Computed properties of LuTi2S4I (P4/mmm)

LuTi2S4I was built from YTi2S4I (P4/mmm; itself a randomly generated crystal) by replacing Y by Lu.

We optimised the atoms and lattice with plane-wave PBEsol in GPAW, keeping the symmetry. For comparison we relaxed it with the machine-learned potential SevenNet-l3i5.

Computing times, on virtual CPUs of a shared server
Method | k-points | One run
PBEsol (GPAW) | 9×9×5 | 2.8 min on 4 CPUs
r2SCAN (VASP) | 9×9×5 | not given
SevenNet-l3i5 | n/a | 1 s on 1 CPU
One run is the wall time to compute the 8-atom cell from scratch, at fixed geometry with those k-points, plus any analysis of its bands, orbitals and charges, which differs between methods.

The density of states is a broadened average over interpolated bands, and can be 20% or more from the value at the Fermi level itself. The formation energy's elemental references include the I2 molecule and the S8 molecule.

The crystal is tetragonal (P4/mmm). Its primitive cell in JSON:
{"lattice_angstrom": [[4.6418, 0.0, 0.0], [0.0, 4.6418, 0.0], [0.0, 0.0, 9.004]], "species": ["S", "S", "S", "S", "Ti", "Ti", "Lu", "I"], "fractional": [[0.5, 0.0, 0.3212], [0.0, 0.5, 0.3212], [0.0, 0.5, 0.6788], [0.5, 0.0, 0.6788], [0.0, 0.0, 0.3025], [0.0, 0.0, 0.6975], [0.5, 0.5, 0.5], [0.0, 0.0, 0.0]]}

Property | Method and value
Formation energy (eV/atom) | PBEsol gives −1.323, SevenNet-l3i5 gives −1.317
Volume per atom (Å³) | PBEsol gives 24.25, SevenNet-l3i5 gives 26.10
Bulk modulus (GPa) | SevenNet-l3i5 gives 57
Density of states at E_F (states/eV per atom) | PBEsol gives 0.47

It has no band gap in PBEsol, and the states at the Fermi level are mainly Ti d.

At 0 K, SevenNet-l3i5 finds no imaginary vibration in a supercell of 32 atoms.